Relaxed structures: Cmce Bi2TeO6(010) on C2/c BiVO4(010)

1 cell of Bi2TeO6(010) on 1 of BiVO4(010), with [100] along [001]; the film is strained by −4.7% and −4.8% in the plane and +5.5% along its normal. The learned potential PET-MAD placed the film on the substrate, for up to three pairs of terminations. DFT then relaxed up to 6 Å on each side of the interface, with the rest of the substrate held and the rest of the film rigid, and the same atoms of each slab alone.

The interface (20 Bi, 68 O, 6 Te and 8 V atoms), relaxed in r2SCAN+rVV10:
102
Lattice="5.1104 0 0 0.0016 5.1177 0 0 0 64" pbc="T T F"
O 2.406 1.825 7.608
O 0.123 3.327 7.637
V 1.275 2.559 8.563
Bi 3.843 5.098 8.594
O 0.452 1.229 9.449
O 2.111 3.873 9.46
O 3.075 1.259 10.405
O 4.592 3.86 10.406
Bi 1.28 0.001 11.309
V 3.83 2.558 11.305
O 5.068 1.871 12.245
O 2.597 3.245 12.25
O 2.556 0.724 13.337
O 0.001 4.394 13.337
V 3.833 0 14.253
Bi 1.278 2.559 14.258
O 4.546 1.271 15.175
O 3.121 3.847 15.175
O 1.991 1.271 16.243
O 0.566 3.847 16.243
V 1.278 0 17.165
Bi 3.834 2.559 17.16
O 0.001 0.724 18.081
O 2.556 4.394 18.081
O 2.555 1.835 19.119
O 0.001 3.282 19.119
Bi 3.833 0 20.04
V 1.278 2.559 20.035
O 0.565 1.288 20.957
O 1.992 3.83 20.957
O 3.12 1.288 22.025
O 4.547 3.829 22.025
Bi 1.278 0 22.942
V 3.834 2.559 22.947
O 0 1.835 23.863
O 2.557 3.282 23.863
O 2.567 0.729 24.903
O 5.096 4.402 24.91
Bi 1.291 2.529 25.819
V 3.829 5.105 25.832
O 3.131 3.82 26.739
O 4.579 1.214 26.779
O 2.024 1.19 27.669
O 0.591 3.731 27.896
V 1.336 5.105 28.657
Bi 3.886 2.521 28.754
O 0.142 0.796 29.626
O 2.617 4.619 29.658
O 2.531 2.229 30.843
O 4.981 3.229 30.751
Bi 0.745 1.589 31.742
Bi 3.277 3.925 31.855
O 3.819 2.08 33.136
O 1.228 3.471 33.111
O 2.041 0.549 34.373
O 4.591 4.992 34.4
Te 3.64 1.507 34.91
Te 1.086 4.042 34.907
O 0.152 2.42 35.416
O 2.707 3.134 35.391
O 3.514 1.066 36.737
O 1.012 4.483 36.743
Bi 1.081 1.484 37.889
Bi 3.648 4.066 37.891
O 2.35 0.207 39.099
O 4.907 0.222 39.103
O 2.327 2.793 39.395
O 4.915 2.775 39.392
Bi 3.609 1.5 40.603
Bi 1.052 4.066 40.622
O 1.167 2.006 41.788
O 3.698 3.541 41.799
O 2.057 5.043 43.15
O 4.601 0.536 43.173
Te 1.071 1.51 43.627
Te 3.626 4.061 43.622
O 2.642 2.485 44.111
O 0.087 3.092 44.132
O 0.959 1.066 45.437
O 3.567 4.483 45.443
Bi 3.637 1.484 46.589
Bi 1.093 4.066 46.591
O 2.352 0.222 47.804
O 4.905 0.207 47.8
O 2.36 2.775 48.093
O 4.883 2.793 48.096
Bi 1.054 1.5 49.303
Bi 3.607 4.066 49.322
O 3.722 2.006 50.489
O 1.143 3.541 50.499
O 1.994 0.561 51.737
O 4.548 4.995 51.749
Te 3.602 1.493 52.305
Te 1.046 4.068 52.31
O 0.083 2.447 52.914
O 2.64 3.111 52.906
O 3.383 0.805 54.05
O 0.835 4.757 54.054
Bi 1.437 1.317 55.483
Bi 3.991 4.252 55.476
O 4.746 0.816 56.387
O 2.194 4.753 56.392

The strained slab of Cmce Bi2TeO6(010) alone (12 Bi, 36 O and 6 Te atoms), relaxed in r2SCAN+rVV10:
54
Lattice="5.1104 0 0 0.0016 5.1177 0 0 0 40.32" pbc="T T F"
O 2.483 2.19 7.383
O 5.039 3.347 7.384
Bi 0.69 1.68 8.295
Bi 3.246 3.853 8.298
O 3.844 2.16 9.717
O 1.284 3.372 9.72
O 2.058 0.533 10.898
O 4.615 5.002 10.916
Te 3.642 1.505 11.471
Te 1.093 4.031 11.474
O 0.147 2.416 11.997
O 2.71 3.124 11.984
O 3.507 1.059 13.3
O 1.005 4.476 13.306
Bi 1.075 1.477 14.452
Bi 3.641 4.059 14.454
O 2.343 0.199 15.662
O 4.9 0.215 15.666
O 2.321 2.785 15.958
O 4.908 2.767 15.955
Bi 3.602 1.492 17.166
Bi 1.046 4.059 17.185
O 1.16 1.998 18.351
O 3.692 3.534 18.362
O 4.594 0.529 19.736
O 2.05 5.036 19.712
Te 1.065 1.502 20.19
Te 3.619 4.053 20.185
O 2.635 2.477 20.674
O 0.081 3.085 20.694
O 0.952 1.059 22
O 3.56 4.476 22.006
Bi 3.63 1.477 23.152
Bi 1.086 4.059 23.154
O 2.345 0.215 24.366
O 4.899 0.199 24.362
O 2.353 2.767 24.655
O 4.876 2.785 24.658
Bi 1.047 1.492 25.866
Bi 3.601 4.059 25.885
O 3.715 1.998 27.052
O 1.137 3.534 27.062
O 1.988 0.554 28.3
O 4.542 4.988 28.312
Te 3.596 1.485 28.868
Te 1.039 4.061 28.873
O 0.076 2.44 29.477
O 2.633 3.104 29.469
O 3.376 0.797 30.613
O 0.829 4.75 30.617
Bi 1.43 1.31 32.046
Bi 3.985 4.244 32.039
O 4.739 0.809 32.95
O 2.187 4.745 32.955

The interface (20 Bi, 68 O, 6 Te and 8 V atoms), relaxed in r2SCAN+rVV10:
102
Lattice="5.1104 0 0 0.0016 5.1177 0 0 0 64" pbc="T T F"
O 2.017 1.145 7.562
O 0.517 3.979 7.567
V 1.276 0.001 8.504
Bi 3.841 2.563 8.538
O 5.075 0.831 9.41
O 2.606 4.291 9.39
O 2.585 1.801 10.349
O 5.09 3.321 10.342
V 1.279 2.558 11.245
Bi 3.837 5.117 11.247
O 0.594 1.327 12.191
O 1.96 3.794 12.185
O 3.12 1.288 13.293
O 4.547 3.829 13.293
Bi 1.278 0 14.21
V 3.834 2.559 14.214
O 0 1.835 15.131
O 2.557 3.282 15.131
O 2.556 0.724 16.169
O 0.001 4.394 16.169
V 3.833 0 17.085
Bi 1.278 2.559 17.09
O 4.546 1.271 18.007
O 3.121 3.847 18.007
O 1.991 1.271 19.075
O 0.566 3.847 19.075
V 1.278 0 19.997
Bi 3.834 2.559 19.992
O 0.001 0.724 20.913
O 2.556 4.394 20.913
O 2.555 1.835 21.951
O 0.001 3.282 21.951
Bi 3.833 0 22.872
V 1.278 2.559 22.867
O 0.565 1.288 23.789
O 1.992 3.83 23.789
O 4.562 3.781 24.847
O 3.133 1.319 24.869
Bi 1.236 5.085 25.743
V 3.816 2.563 25.828
O 2.473 3.303 26.659
O 5.028 1.734 26.757
O 4.925 4.232 27.488
O 2.565 0.881 27.794
V 3.879 5.085 28.519
Bi 1.294 2.477 28.704
O 2.993 3.958 29.468
O 4.961 0.732 29.577
O 2.388 1.746 30.735
O 0.019 2.93 30.964
Bi 3.238 3.448 31.678
Bi 0.667 1.162 31.911
O 3.763 1.585 33.148
O 1.286 2.899 33.205
O 2.024 0.031 34.418
O 4.595 4.482 34.382
Te 3.625 0.986 34.938
Te 1.073 3.52 34.95
O 0.134 1.895 35.426
O 2.689 2.601 35.467
O 3.548 0.546 36.777
O 0.942 3.963 36.771
Bi 1.074 0.963 37.925
Bi 3.619 3.545 37.923
O 2.335 4.807 39.138
O 4.889 4.822 39.133
O 4.865 2.236 39.429
O 2.342 2.254 39.427
Bi 1.037 3.529 40.637
Bi 3.589 0.963 40.657
O 1.125 1.488 41.833
O 3.704 3.023 41.822
O 2.029 4.493 43.207
O 4.594 5.104 43.184
Te 1.052 0.968 43.656
Te 3.609 3.519 43.661
O 0.069 2.544 44.145
O 2.624 1.937 44.166
O 0.992 0.546 45.477
O 3.497 3.963 45.471
Bi 3.629 0.963 46.625
Bi 1.064 3.545 46.623
O 2.334 4.822 47.834
O 4.891 4.807 47.838
O 2.309 2.236 48.13
O 4.897 2.254 48.127
Bi 3.592 3.529 49.337
Bi 1.033 0.963 49.357
O 3.68 1.488 50.533
O 1.149 3.023 50.523
O 1.974 0.034 51.783
O 4.533 4.468 51.771
Te 3.582 0.961 52.344
Te 1.03 3.536 52.339
O 0.066 1.918 52.94
O 2.62 2.581 52.949
O 3.371 0.272 54.088
O 0.811 4.224 54.084
Bi 1.417 0.777 55.51
Bi 3.975 3.711 55.517
O 4.73 0.276 56.426
O 2.174 4.213 56.421
